Relaxed point defects in BaCsSiTe3 (C2/m)

Each is one defect in a periodic cell, named by the atoms that it adds and removes. Nearby atoms may have rearranged, and its site needn't be the most stable one. Unless it was free, the lattice is the bulk crystal's, which may come from another functional.

Si in place of one Cs atom (Ba8Cs7Si9Te24, charge +1), relaxed in r2SCAN:
48
Lattice="-7.0778 -6.9988 9.5418 -7.0778 6.9988 9.5418 -9.4829 -6.9988 -9.5607" pbc="T T T"
Si -9.432 -6.9 -8.13
Si -10.876 -5.329 -4.35
Te -13.102 -5.044 -2.809
Te -10.002 -7.098 -2.434
Te -13.734 -9.063 -2.132
Te -9.566 -2.012 -2.074
Si -12.376 -7.095 -1.448
Ba -8.265 -4.64 -0.168
Ba -12.471 -2.285 -0.168
Ba -16.607 -9.325 0.089
Ba -4.231 -2.252 0.157
Si -12.36 -6.905 0.933
Si -8.375 -0.022 1.178
Te -11.197 -8.961 1.782
Te -14.73 -6.843 1.759
Te -11.165 -4.869 1.765
Te -15.346 -2.068 2.008
Te -7.185 -2.099 2
Te -10.776 -0.021 1.959
Te -15.174 -11.897 2.068
Te -2.209 0.283 2.697
Cs -14.069 -9.434 4.722
Cs -13.762 -4.471 4.744
Cs -18.047 -2.885 4.723
Cs -9.886 2.62 4.734
Cs -5.843 -4.501 4.787
Cs -9.821 -2.515 4.769
Te -16.547 -4.941 7.502
Te -8.822 0.006 7.522
Te -12.967 -6.975 7.615
Te -21.464 -6.943 7.619
Te -12.396 -2.073 7.596
Te -12.376 2.124 7.578
Te -8.467 -4.902 7.713
Te -8.449 5.025 7.691
Si -15.385 -7.016 8.359
Si -11.207 0.022 8.376
Si -7.252 -6.93 8.579
Ba -19.493 -4.667 9.444
Ba -15.293 -2.386 9.502
Ba -7.288 2.384 9.587
Ba -11.26 -4.635 9.788
Si -11.244 -0.011 10.736
Te -13.667 0.02 11.478
Te -14.247 -4.969 11.602
Te -10.094 2.083 11.584
Te -9.999 -1.984 11.672
Cs -12.806 -2.426 14.304

Si in place of one Cs atom (Ba8Cs7Si9Te24, charge -1), loosely relaxed in r2SCAN:
48
Lattice="-7.0778 -6.9988 9.5418 -7.0778 6.9988 9.5418 -9.4829 -6.9988 -9.5607" pbc="T T T"
Si -9.473 -6.989 -8.449
Si -11.954 -5.962 -3.334
Te -13.76 -9.283 -2.036
Te -9.712 -6.729 -2
Te -9.549 -1.965 -1.916
Te -13.713 -4.661 -1.763
Si -12.498 -7.175 -1.472
Ba -4.049 -2.236 -0.083
Ba -8.166 -4.505 0.085
Ba -12.396 -2.179 0.126
Si -12.408 -7.039 0.949
Si -8.176 0.112 1.185
Te -15.266 -11.996 1.901
Te -11.248 -9.076 1.906
Te -14.771 -7.056 1.881
Te -11.187 -4.997 1.869
Te -2.366 0.103 1.912
Te -15.402 -2.078 1.972
Te -6.899 -1.897 2.049
Te -10.546 0.077 2.073
Cs -14.259 -9.683 4.736
Cs -13.867 -4.499 4.661
Cs -5.625 -4.533 4.699
Cs -9.712 -2.605 4.697
Cs -9.738 2.703 4.713
Cs -18.028 -2.246 4.789
Te -21.211 -6.995 7.449
Te -12.97 -7.002 7.447
Te -8.311 -4.996 7.449
Te -8.208 4.9 7.45
Te -16.513 -4.862 7.499
Te -12.453 -1.996 7.45
Te -8.839 0.009 7.46
Te -12.41 2.146 7.508
Si -11.228 0.056 8.291
Si -15.333 -6.94 8.356
Ba -19.448 -4.729 9.489
Ba -11.207 -4.618 9.46
Ba -7.103 -2.397 9.513
Ba -15.362 -2.222 9.496
Ba -7.149 2.287 9.586
Si -11.199 0.031 10.662
Te -14.072 -4.799 11.508
Te -9.943 -1.996 11.452
Te -13.574 -0.025 11.542
Te -10.033 2.119 11.522
Cs -12.315 -2.663 14.271
Si -14.115 -0.028 17.831

Si in place of one Cs atom (Ba8Cs7Si9Te24, charge -3), relaxed in r2SCAN:
48
Lattice="-7.0778 -6.9988 9.5418 -7.0778 6.9988 9.5418 -9.4829 -6.9988 -9.5607" pbc="T T T"
Si -11.349 -5.012 -3.683
Te -13.779 -4.496 -2.972
Te -10.118 -2.903 -2.777
Te -13.874 -9.011 -1.766
Te -10.473 -6.807 -1.611
Si -12.914 -6.828 -0.708
Ba -12.469 -2.501 -0.359
Ba -16.046 -5.016 -0.345
Ba -8.418 -4.32 -0.155
Ba -4.025 -2.325 -0.104
Ba -16.642 -9.523 0.264
Si -8.172 0.162 1.039
Si -16.498 -0.104 1.093
Si -12.421 -7.227 1.516
Te -15.364 -2.255 1.826
Te -10.603 -0.119 1.856
Te -2.339 0.036 1.853
Te -15.213 -12.161 2.045
Te -6.937 -1.917 1.954
Te -11.29 -4.963 2.085
Te -14.885 -7.16 2.294
Te -11.072 -9.198 2.436
Cs -5.386 -4.223 4.741
Cs -9.746 -2.625 4.666
Cs -14.013 -4.492 4.804
Cs -9.602 2.293 4.812
Cs -14.024 -9.704 4.865
Cs -17.997 -1.895 4.909
Te -12.901 -6.977 7.508
Te -21.189 -6.855 7.476
Te -8.283 -4.981 7.504
Te -12.527 -2.012 7.525
Te -8.808 -0.224 7.543
Te -12.417 2.069 7.462
Te -8.153 4.831 7.532
Te -16.519 -4.761 7.653
Si -15.428 -7.115 8.241
Si -11.217 0.008 8.307
Ba -11.28 -4.659 9.516
Ba -19.416 -4.608 9.604
Ba -15.425 -2.11 9.65
Si -11.15 0.129 10.653
Te -13.581 0.436 11.355
Te -9.721 2.074 11.372
Te -10.158 -2.001 11.541
Te -14.12 -4.749 11.588
Cs -12.911 -1.992 14.082
Si -14.096 -0.034 17.84

Si in place of one Cs atom (Ba8Cs7Si9Te24, charge -2, atomic moments summing to 0.3 μB), loosely relaxed in r2SCAN:
48
Lattice="-7.0778 -6.9988 9.5418 -7.0778 6.9988 9.5418 -9.4829 -6.9988 -9.5607" pbc="T T T"
Si -10.851 -4.666 -3.062
Te -13.334 -4.256 -2.971
Te -9.54 -1.72 -2.027
Te -13.88 -9.174 -1.913
Te -10.549 -7.016 -1.718
Si -12.989 -6.997 -0.824
Ba -15.939 -4.981 -0.488
Ba -8.494 -4.484 -0.265
Ba -12.396 -2.395 -0.236
Ba -4.054 -2.366 -0.124
Ba -16.672 -9.548 0.133
Si -16.553 -0.139 1.061
Si -8.219 0.126 1.178
Si -12.509 -7.315 1.422
Te -15.383 -2.279 1.773
Te -7.016 -1.998 1.868
Te -2.382 -0.022 1.876
Te -15.264 -12.182 1.957
Te -11.334 -5.066 1.962
Te -10.626 -0.024 1.952
Te -14.948 -7.187 2.195
Te -11.218 -9.266 2.435
Cs -13.993 -4.471 4.716
Cs -5.454 -4.315 4.68
Cs -9.806 -2.693 4.686
Cs -18.053 -2.258 4.732
Cs -14.364 -9.917 4.827
Cs -9.669 2.381 4.835
Te -12.44 2.042 7.436
Te -21.229 -6.902 7.475
Te -12.948 -6.937 7.467
Te -8.368 -5.065 7.459
Te -12.562 -2.044 7.543
Te -8.829 -0.189 7.469
Te -8.18 4.78 7.499
Te -16.486 -4.649 7.634
Si -11.232 -0.018 8.282
Si -15.304 -6.771 8.37
Ba -11.26 -4.659 9.528
Ba -19.476 -4.631 9.578
Ba -15.444 -2.119 9.745
Si -11.143 0.114 10.631
Te -13.582 0.382 11.345
Te -9.716 2.068 11.332
Te -10.147 -2.008 11.542
Te -14.098 -4.824 11.604
Cs -12.899 -2.089 14.115
Si -14.135 -0.079 17.812

Si in place of one Cs atom (Ba8Cs7Si9Te24, charge +2, atomic moments summing to 0.5 μB), loosely relaxed in r2SCAN:
48
Lattice="-7.0778 -6.9988 9.5418 -7.0778 6.9988 9.5418 -9.4829 -6.9988 -9.5607" pbc="T T T"
Si -9.395 -6.873 -8.076
Si -10.785 -5.407 -4.323
Te -13.022 -5.053 -2.91
Te -9.95 -7.194 -2.427
Te -13.75 -9.043 -2.143
Te -9.602 -1.955 -2.133
Si -12.347 -7.098 -1.492
Ba -8.295 -4.675 -0.264
Ba -12.507 -2.319 -0.163
Ba -16.588 -9.287 0.125
Ba -4.299 -2.314 0.156
Si -12.334 -6.886 0.887
Si -8.405 -0.042 1.179
Te -11.198 -8.955 1.739
Te -14.704 -6.766 1.713
Te -11.118 -4.872 1.73
Te -10.813 -0.034 1.927
Te -7.243 -2.143 1.962
Te -15.12 -11.876 2.089
Te -15.348 -2.056 2.051
Te -2.13 0.38 2.823
Cs -14.075 -9.387 4.677
Cs -13.717 -4.455 4.738
Cs -18.064 -2.929 4.722
Cs -9.899 2.566 4.709
Cs -5.891 -4.507 4.805
Cs -9.818 -2.481 4.778
Te -16.54 -4.978 7.47
Te -8.798 0.017 7.548
Te -12.369 2.101 7.548
Te -21.495 -6.954 7.648
Te -12.965 -6.988 7.621
Te -12.369 -2.085 7.618
Te -8.461 -4.863 7.774
Te -8.5 5.082 7.754
Si -15.373 -7.022 8.368
Si -11.188 0.018 8.375
Si -7.267 -6.9 8.641
Ba -19.494 -4.661 9.419
Ba -15.285 -2.399 9.501
Ba -7.345 2.424 9.622
Ba -11.256 -4.648 9.821
Si -11.267 -0.015 10.727
Te -13.691 0.038 11.447
Te -14.268 -5.002 11.604
Te -10.135 2.062 11.62
Te -10.019 -1.973 11.687
Cs -12.824 -2.415 14.311

Si in place of one Ba atom (Ba7Cs8Si9Te24, charge -2), loosely relaxed in r2SCAN:
48
Lattice="-7.0778 -6.9988 9.5418 -7.0778 6.9988 9.5418 -9.4829 -6.9988 -9.5607" pbc="T T T"
Te -8.16 -5.452 -7.352
Cs -10.947 -4.551 -4.809
Te -13.691 -8.792 -2.258
Te -10.006 -6.914 -2.05
Te -13.614 -4.758 -1.986
Te -9.599 -1.9 -2
Si -12.422 -6.886 -1.267
Ba -4.201 -2.373 -0.063
Ba -8.404 -4.542 -0.006
Ba -12.479 -2.209 0.086
Si -16.188 -10.462 0.465
Si -12.44 -6.939 1.126
Si -16.591 -0.357 1.228
Si -8.331 0.16 1.199
Te -15.474 -2.477 1.942
Te -11.201 -8.982 1.979
Te -14.758 -7.153 1.993
Te -11.258 -4.863 2.019
Te -7.137 -1.92 1.998
Te -2.424 -0.145 1.997
Te -10.743 0.259 1.964
Cs -5.671 -4.326 4.739
Cs -18.062 -2.616 4.742
Cs -9.912 -2.389 4.732
Cs -9.851 2.724 4.743
Cs -13.99 -9.459 4.804
Cs -13.978 -4.543 4.794
Te -9.13 0.093 7.337
Te -21.233 -7.013 7.505
Te -12.573 -2.061 7.53
Te -12.693 2.121 7.464
Te -8.238 4.852 7.515
Te -13.01 -6.836 7.62
Te -16.721 -4.835 7.576
Te -8.049 -4.885 7.989
Si -15.433 -6.855 8.376
Si -11.42 0.081 8.418
Ba -19.84 -4.333 9.458
Ba -7.188 1.809 9.489
Ba -15.393 -2.222 9.552
Ba -11.063 -4.37 9.706
Si -11.36 -0.194 10.817
Te -8.714 -2.382 11.152
Te -10.114 2.036 11.489
Te -14.115 -4.821 11.576
Te -13.88 0.2 11.562
Cs -12.518 -2.308 14.097
Si -14.097 -0.162 17.982

Si in place of one Ba atom (Ba7Cs8Si9Te24, charge -4), relaxed in r2SCAN:
48
Lattice="-7.0778 -6.9988 9.5418 -7.0778 6.9988 9.5418 -9.4829 -6.9988 -9.5607" pbc="T T T"
Si -9.462 -7.038 -8.896
Cs -10.965 -4.578 -4.905
Te -13.591 -8.985 -2.119
Te -9.452 -1.977 -2.065
Te -9.996 -6.932 -2.021
Te -13.635 -4.931 -2.01
Si -12.409 -6.997 -1.195
Ba -4.095 -2.386 -0.102
Ba -12.412 -2.299 -0.082
Ba -8.31 -4.577 0.02
Si -12.409 -6.984 1.21
Si -8.239 0.064 1.162
Te -15.511 -11.87 1.664
Te -15.32 -1.991 1.809
Te -2.297 -0.06 1.789
Te -10.649 0.047 1.948
Te -11.197 -9.072 2.031
Te -11.213 -4.873 1.999
Te -7.032 -1.977 2.022
Te -14.706 -7.061 2.163
Cs -18.005 -2.464 4.641
Cs -13.916 -4.314 4.715
Cs -13.852 -9.65 4.759
Cs -5.64 -4.596 4.865
Cs -9.741 -2.519 4.863
Cs -9.717 2.307 4.913
Te -20.815 -6.985 7.445
Te -12.941 -6.924 7.484
Te -16.542 -4.842 7.537
Te -12.547 -2.046 7.627
Te -12.554 1.964 7.582
Te -8.356 4.461 7.583
Te -9.008 -0.17 7.68
Te -8.152 -4.419 7.841
Si -15.327 -6.915 8.321
Si -11.314 -0.034 8.71
Ba -19.578 -4.564 9.434
Ba -11.06 -4.56 9.557
Ba -15.372 -2.228 9.626
Ba -7.169 1.99 9.632
Si -7.312 -2.816 9.795
Si -11.357 -0.146 11.207
Te -9.369 -2.279 11.377
Te -14.1 -4.887 11.563
Te -10.078 2.178 11.597
Te -14.159 0.18 11.683
Cs -12.731 -2.221 14.273
Si -14.123 -0.021 17.267

Si in place of one Ba atom (Ba7Cs8Si9Te24, charge -1, atomic moments summing to 0.3 μB), loosely relaxed in r2SCAN:
48
Lattice="-7.0778 -6.9988 9.5418 -7.0778 6.9988 9.5418 -9.4829 -6.9988 -9.5607" pbc="T T T"
Si -9.546 -7.171 -8.379
Cs -10.995 -4.391 -4.82
Te -13.69 -8.913 -2.091
Te -10.006 -6.943 -2.029
Te -13.604 -4.859 -1.978
Te -9.502 -2.008 -1.994
Si -12.413 -6.966 -1.198
Ba -4.169 -2.287 -0.07
Ba -8.294 -4.641 0.003
Ba -12.411 -2.281 0.037
Si -12.429 -6.971 1.188
Si -8.285 0.07 1.185
Te -15.528 -11.961 1.797
Te -11.166 -9.025 2.006
Te -11.18 -4.909 2.013
Te -15.379 -2.193 1.974
Te -7.081 -2 1.995
Te -2.434 -0.067 2.024
Te -10.689 0.136 1.976
Te -14.762 -7.079 2.065
Cs -9.824 -2.517 4.749
Cs -13.878 -9.512 4.774
Cs -13.914 -4.473 4.755
Cs -5.555 -4.318 4.762
Cs -18.028 -2.532 4.799
Cs -9.71 2.546 4.786
Te -21.231 -7.021 7.519
Te -8.93 -0.104 7.483
Te -12.499 2.088 7.496
Te -8.262 4.816 7.526
Te -12.979 -6.889 7.555
Te -16.647 -4.903 7.554
Te -12.513 -2.022 7.556
Te -8.162 -4.97 7.69
Si -15.376 -6.935 8.361
Si -11.261 0.036 8.361
Ba -19.629 -4.481 9.457
Ba -7.088 1.991 9.527
Ba -11.083 -4.509 9.61
Ba -15.362 -2.292 9.561
Si -7.509 -3.296 9.8
Si -11.272 0.061 10.744
Te -14.074 -4.911 11.537
Te -10.049 2.159 11.479
Te -9.969 -1.903 11.595
Te -13.675 0.084 11.576
Cs -12.658 -2.531 14.301
Si -14.129 -0.15 17.907

Si in place of one Ba atom (Ba7Cs8Si9Te24, charge -3, atomic moments summing to 0.4 μB), loosely relaxed in r2SCAN:
48
Lattice="-7.0778 -6.9988 9.5418 -7.0778 6.9988 9.5418 -9.4829 -6.9988 -9.5607" pbc="T T T"
Si -9.512 -7.001 -8.888
Cs -10.994 -4.527 -4.89
Te -13.613 -8.98 -2.065
Te -9.983 -6.943 -2.017
Te -13.609 -4.92 -1.978
Te -9.436 -2.041 -2.022
Si -12.391 -6.996 -1.176
Ba -4.113 -2.369 -0.084
Ba -8.258 -4.647 0.045
Ba -12.395 -2.302 -0.028
Ba -16.585 -4.969 0.055
Si -12.373 -6.998 1.219
Si -8.24 0.045 1.181
Te -15.595 -11.777 1.633
Te -15.343 -1.954 1.805
Te -2.356 -0.051 1.793
Te -11.139 -9.067 2.044
Te -11.145 -4.917 2.032
Te -7.033 -2.013 2.021
Te -10.641 0.053 1.987
Te -14.691 -7.061 2.129
Cs -13.916 -4.359 4.703
Cs -18.026 -2.46 4.668
Cs -13.84 -9.605 4.753
Cs -9.753 -2.53 4.834
Cs -5.649 -4.549 4.942
Cs -9.689 2.341 4.893
Te -20.903 -7.001 7.506
Te -12.958 -6.927 7.494
Te -16.565 -4.889 7.536
Te -12.516 1.983 7.546
Te -12.54 -2.047 7.576
Te -8.365 4.498 7.628
Te -8.904 -0.184 7.656
Te -8.204 -4.402 7.847
Si -15.341 -6.95 8.343
Si -11.257 -0.035 8.498
Ba -19.607 -4.569 9.484
Ba -11.129 -4.587 9.553
Ba -15.363 -2.293 9.59
Si -7.448 -2.74 9.778
Si -11.267 -0.04 10.912
Te -9.653 -2.121 11.401
Te -14.096 -4.907 11.574
Te -13.813 0.041 11.631
Te -10.058 2.134 11.599
Cs -12.739 -2.363 14.418
Si -14.172 -0.001 17.283

Si in place of one Te atom (Ba8Cs8Si9Te23, charge +2), relaxed in r2SCAN:
48
Lattice="-7.0778 -6.9988 9.5418 -7.0778 6.9988 9.5418 -9.4829 -6.9988 -9.5607" pbc="T T T"
Si -9.557 -6.999 -8.348
Cs -11.041 -4.503 -4.769
Te -13.713 -9.035 -2.002
Te -10.082 -7 -1.967
Te -13.715 -4.959 -2.001
Te -9.262 -1.871 -1.716
Si -12.473 -6.997 -1.158
Ba -12.632 -2.391 -0.002
Ba -4.177 -2.361 0.06
Ba -8.302 -4.772 0.152
Si -7.866 0.002 0.953
Si -12.495 -7 1.205
Te -15.412 -11.944 2.018
Te -11.269 -9.069 2.024
Te -14.867 -6.995 2.049
Te -11.263 -4.934 2.022
Te -15.409 -2.053 2.018
Te -2.457 0.003 2.044
Te -7.13 -2.071 2.118
Cs -13.976 -9.616 4.708
Cs -13.975 -4.38 4.709
Cs -5.623 -4.449 4.84
Cs -18.119 -2.488 4.772
Cs -9.809 -2.693 4.918
Cs -9.807 2.693 4.916
Te -12.364 -6.993 7.038
Te -8.967 -0.001 7.527
Te -21.309 -6.999 7.554
Te -8.341 -4.939 7.597
Te -12.568 -2.058 7.583
Te -12.566 2.061 7.586
Te -8.345 4.943 7.599
Te -16.337 -5.13 7.822
Si -14.522 -7 8.203
Si -11.337 0.001 8.407
Si -17.146 -6.996 9.531
Ba -19.712 -4.606 9.541
Ba -11.252 -4.631 9.601
Ba -7.17 -2.282 9.563
Ba -7.171 2.285 9.564
Ba -15.381 -2.224 9.693
Si -11.259 0.001 10.779
Te -10.025 -2.044 11.597
Te -10.03 2.049 11.599
Te -14.209 -4.925 11.664
Te -13.62 0.001 11.695
Cs -12.703 -2.552 14.382
Si -14.221 0.001 17.94

Si in place of one Te atom (Ba8Cs8Si9Te23, charge +4), relaxed in r2SCAN:
48
Lattice="-7.0778 -6.9988 9.5418 -7.0778 6.9988 9.5418 -9.4829 -6.9988 -9.5607" pbc="T T T"
Cs -10.895 -4.365 -4.641
Te -9.374 -2.023 -2.102
Te -13.782 -8.99 -1.987
Te -10.099 -7.054 -2.024
Te -13.676 -4.924 -2.035
Si -12.466 -6.985 -1.167
Ba -8.212 -4.782 -0.103
Ba -12.115 -2.488 -0.129
Ba -16.477 -4.868 0.026
Ba -16.53 -9.239 0.141
Ba -4.465 -2.329 0.398
Si -12.395 -6.973 1.199
Si -8.42 0.019 1.163
Te -15.226 -1.799 1.79
Te -10.874 0.079 1.878
Te -11.163 -9.017 2.034
Te -11.104 -4.96 1.991
Te -7.421 -2.11 2.045
Te -14.754 -6.977 2.133
Te -2.408 0.087 2.102
Cs -5.65 -4.195 4.702
Cs -10.01 -2.375 4.735
Cs -9.802 2.35 4.715
Cs -13.621 -9.413 4.908
Cs -13.639 -4.569 4.894
Cs -18.027 -2.612 4.887
Te -16.402 -4.875 7.5
Te -8.369 -4.696 7.504
Te -21.284 -6.996 7.587
Te -12.466 -1.886 7.599
Te -8.733 -0.078 7.579
Te -12.864 -7.003 7.71
Te -12.218 2.193 7.659
Te -8.429 5.076 7.979
Si -7.169 -6.696 8.083
Si -15.306 -6.975 8.359
Si -11.115 0.066 8.455
Ba -19.196 -4.423 9.362
Ba -11.359 -4.496 9.592
Ba -15.298 -2.224 9.638
Si -22.178 -6.457 10.087
Si -7.78 6.139 10.229
Si -11.104 0.059 10.818
Te -14.207 -4.995 11.567
Te -9.839 2.106 11.639
Te -9.92 -2.028 11.659
Te -13.479 0.096 11.657
Cs -12.725 -2.695 14.206

Si in place of one Te atom (Ba8Cs8Si9Te23, charge -2), loosely relaxed in r2SCAN:
48
Lattice="-7.0778 -6.9988 9.5418 -7.0778 6.9988 9.5418 -9.4829 -6.9988 -9.5607" pbc="T T T"
Si -9.486 -6.998 -8.385
Cs -10.938 -4.427 -4.748
Te -9.499 -2.063 -2.067
Te -13.611 -9.072 -1.988
Te -10.013 -6.999 -2
Te -13.608 -4.918 -1.985
Si -12.411 -6.996 -1.186
Ba -16.533 -9.339 -0.037
Ba -16.533 -4.657 -0.041
Ba -8.277 -4.596 0.029
Ba -4.184 -2.295 -0.003
Ba -12.315 -2.191 0.082
Si -12.4 -6.997 1.184
Si -8.64 0.005 1.3
Te -15.361 -11.934 1.987
Te -11.196 -9.062 2.006
Te -14.805 -6.998 2.005
Te -11.19 -4.933 2.004
Te -15.365 -2.065 1.988
Te -7.01 -2.035 1.969
Si -10.775 0.008 1.96
Te -2.382 0.006 2.035
Cs -9.767 -2.354 4.582
Cs -9.759 2.363 4.584
Cs -5.643 -4.388 4.726
Cs -13.85 -9.544 4.781
Cs -13.847 -4.454 4.782
Cs -18.02 -2.569 4.793
Te -21.283 -7.001 7.471
Te -12.966 -7.002 7.509
Te -16.571 -4.938 7.471
Te -8.31 -4.932 7.522
Te -12.442 -2.049 7.53
Te -8.827 -0.001 7.525
Te -12.437 2.054 7.534
Te -8.32 4.937 7.523
Si -11.219 0.001 8.351
Si -15.396 -7 8.47
Ba -11.261 -4.701 9.528
Ba -19.391 -4.801 9.617
Ba -15.357 -2.404 9.573
Si -11.194 -0.001 10.719
Te -14.079 -4.964 11.511
Te -9.965 -2.059 11.527
Te -13.581 0 11.546
Te -9.959 2.053 11.53
Cs -12.724 -2.611 14.269
Si -14.173 0 17.883

Si in place of one Te atom (Ba8Cs8Si9Te23, charge +1, atomic moments summing to 0.5 μB), loosely relaxed in r2SCAN:
48
Lattice="-7.0778 -6.9988 9.5418 -7.0778 6.9988 9.5418 -9.4829 -6.9988 -9.5607" pbc="T T T"
Si -9.526 -6.998 -8.327
Cs -11.012 -4.471 -4.729
Te -13.735 -9.024 -2.004
Te -10.096 -7.001 -1.955
Te -13.734 -4.972 -2.003
Te -9.436 -1.962 -1.672
Si -12.487 -6.998 -1.147
Ba -12.606 -2.389 -0.024
Ba -8.322 -4.74 0.147
Ba -4.185 -2.331 0.054
Si -7.863 0.002 0.802
Si -12.505 -6.999 1.222
Te -15.389 -11.937 2.045
Te -11.285 -9.063 2.042
Te -14.887 -6.999 2.049
Te -11.283 -4.934 2.039
Te -15.383 -2.056 2.044
Te -7.118 -2.046 2.066
Te -2.428 0 2.062
Cs -14.001 -9.532 4.803
Cs -13.999 -4.466 4.806
Cs -5.625 -4.424 4.815
Cs -18.088 -2.522 4.813
Cs -9.8 -2.706 4.902
Cs -9.799 2.711 4.903
Te -12.18 -6.999 7.074
Te -21.306 -6.999 7.53
Te -8.944 0.002 7.536
Te -8.309 -4.929 7.614
Te -12.552 -2.056 7.593
Te -12.555 2.061 7.596
Te -8.307 4.931 7.613
Te -16.519 -5.037 7.864
Si -14.547 -6.997 7.999
Si -11.32 0.002 8.406
Si -17.17 -6.997 9.529
Ba -19.685 -4.609 9.523
Ba -11.264 -4.668 9.597
Ba -7.159 -2.296 9.578
Ba -7.16 2.3 9.583
Ba -15.401 -2.257 9.682
Si -11.25 -0.001 10.778
Te -14.204 -4.944 11.606
Te -10.018 -2.051 11.592
Te -10.023 2.05 11.596
Te -13.617 -0.001 11.677
Cs -12.705 -2.572 14.357
Si -14.199 0.001 17.953

Si in place of one Te atom (Ba8Cs8Si9Te23, charge +3, atomic moments summing to 0.5 μB), relaxed in r2SCAN:
48
Lattice="-7.0778 -6.9988 9.5418 -7.0778 6.9988 9.5418 -9.4829 -6.9988 -9.5607" pbc="T T T"
Cs -10.937 -4.319 -4.625
Te -13.716 -9.018 -1.99
Te -10.073 -6.997 -2.014
Te -13.699 -4.935 -2.009
Te -9.41 -1.992 -2.049
Si -12.451 -6.977 -1.173
Ba -8.197 -4.709 -0.066
Ba -12.163 -2.492 -0.067
Ba -16.532 -4.695 0.019
Ba -16.533 -9.196 0.078
Ba -4.299 -2.299 0.281
Si -12.403 -6.977 1.189
Si -8.335 0.034 1.18
Te -10.773 0.045 1.916
Te -11.234 -9.079 1.97
Te -11.074 -4.995 2.011
Te -7.242 -2.064 2.041
Te -15.106 -1.698 1.981
Te -14.775 -6.917 2.08
Te -2.399 0.155 2.145
Cs -9.8 2.422 4.699
Cs -5.641 -4.287 4.751
Cs -9.857 -2.419 4.769
Cs -13.688 -9.381 4.884
Cs -13.658 -4.511 4.863
Cs -18.017 -2.545 4.86
Te -16.406 -4.853 7.505
Te -8.498 4.979 7.496
Te -8.335 -4.813 7.598
Te -12.434 -1.902 7.585
Te -8.738 0.015 7.572
Te -12.273 2.187 7.633
Te -21.337 -7.063 7.69
Te -12.868 -6.98 7.665
Si -7.284 -6.942 8.156
Si -15.292 -6.95 8.369
Si -11.128 0.084 8.434
Ba -19.259 -4.557 9.354
Ba -11.318 -4.518 9.591
Ba -15.313 -2.209 9.618
Si -22.399 -6.465 10.156
Si -7.849 5.886 10.345
Si -11.116 0.061 10.8
Te -14.179 -4.938 11.568
Te -9.925 -2.02 11.636
Te -13.494 0.083 11.634
Te -9.864 2.099 11.65
Cs -12.722 -2.64 14.242

Te in place of one Cs atom (Ba8Cs7Si8Te25, charge +1), relaxed in r2SCAN:
48
Lattice="-7.0778 -6.9988 9.5418 -7.0778 6.9988 9.5418 -9.4829 -6.9988 -9.5607" pbc="T T T"
Te -11.956 -5.835 -4.546
Te -10.296 -6.837 -2.454
Te -13.765 -9.065 -2.06
Te -13.682 -4.898 -2.044
Te -9.53 -1.944 -2.038
Si -12.586 -7.045 -1.224
Ba -8.226 -4.568 -0.131
Ba -12.373 -2.25 -0.033
Ba -4.145 -2.291 0.035
Ba -16.573 -9.324 0.112
Si -12.361 -6.965 1.123
Si -16.333 0.047 1.223
Si -8.239 0.039 1.168
Te -11.156 -9.026 1.876
Te -14.737 -6.904 1.938
Te -11.1 -4.928 1.854
Te -15.124 -11.935 2.001
Te -15.266 -2.092 2.008
Te -7.056 -2.045 1.98
Te -10.624 0.073 1.989
Te -2.164 0.067 2.227
Cs -13.74 -4.456 4.747
Cs -5.69 -4.469 4.746
Cs -18.043 -2.831 4.73
Cs -14.101 -9.574 4.75
Cs -9.733 -2.491 4.752
Cs -9.727 2.612 4.773
Te -21.268 -6.984 7.511
Te -12.917 -6.998 7.531
Te -16.452 -4.865 7.512
Te -12.427 -2.033 7.532
Te -8.804 -0.011 7.528
Te -12.381 2.103 7.508
Te -8.291 -4.896 7.623
Te -8.319 5.012 7.604
Si -15.307 -6.966 8.349
Si -11.195 0.024 8.34
Ba -19.421 -4.666 9.425
Ba -7.148 2.358 9.541
Ba -11.181 -4.638 9.58
Ba -15.235 -2.372 9.594
Si -11.215 -0.001 10.698
Te -13.621 0.072 11.491
Te -10.016 2.071 11.524
Te -14.053 -4.943 11.59
Te -10 -2.015 11.579
Cs -12.594 -2.474 14.296
Si -14.15 0.046 17.96

Te in place of one Cs atom (Ba8Cs7Si8Te25, charge -1), relaxed in r2SCAN:
48
Lattice="-7.0778 -6.9988 9.5418 -7.0778 6.9988 9.5418 -9.4829 -6.9988 -9.5607" pbc="T T T"
Si -9.41 -6.963 -8.44
Te -12.489 -5.708 -4.929
Te -13.411 -5 -2.085
Te -13.595 -9.069 -1.97
Te -9.56 -1.961 -1.941
Te -9.901 -7.086 -1.842
Si -12.296 -7.075 -1.133
Ba -16.531 -9.343 -0.031
Ba -8.262 -4.625 -0.019
Ba -12.396 -2.302 0.015
Ba -4.104 -2.281 0.005
Si -12.406 -7.013 1.219
Si -8.22 0.018 1.216
Te -15.227 -11.971 1.9
Te -15.377 -2.096 1.897
Te -2.353 0.139 1.922
Te -14.82 -6.944 1.96
Te -11.181 -4.947 2.018
Te -7.019 -2.058 2.028
Te -10.619 0.014 2.036
Te -11.285 -9.092 2.103
Cs -14.323 -9.692 4.748
Cs -13.936 -4.451 4.749
Cs -5.448 -4.395 4.773
Cs -9.769 -2.574 4.758
Cs -18.008 -2.186 4.759
Cs -9.748 2.629 4.765
Te -21.22 -7.005 7.48
Te -12.961 -7.025 7.502
Te -8.286 -4.929 7.485
Te -12.525 -1.964 7.528
Te -8.849 -0.012 7.451
Te -12.42 2.152 7.513
Te -8.284 4.969 7.471
Te -16.462 -4.84 7.606
Si -11.232 0.066 8.315
Si -15.332 -6.964 8.395
Ba -7.029 2.306 9.384
Ba -19.418 -4.686 9.491
Ba -11.243 -4.583 9.507
Ba -15.324 -2.296 9.751
Si -11.125 0.065 10.673
Te -9.925 -1.989 11.462
Te -9.86 2.111 11.476
Te -14.064 -4.965 11.624
Te -13.493 0.108 11.579
Cs -12.364 -2.615 14.257
Si -14.136 0.014 17.843
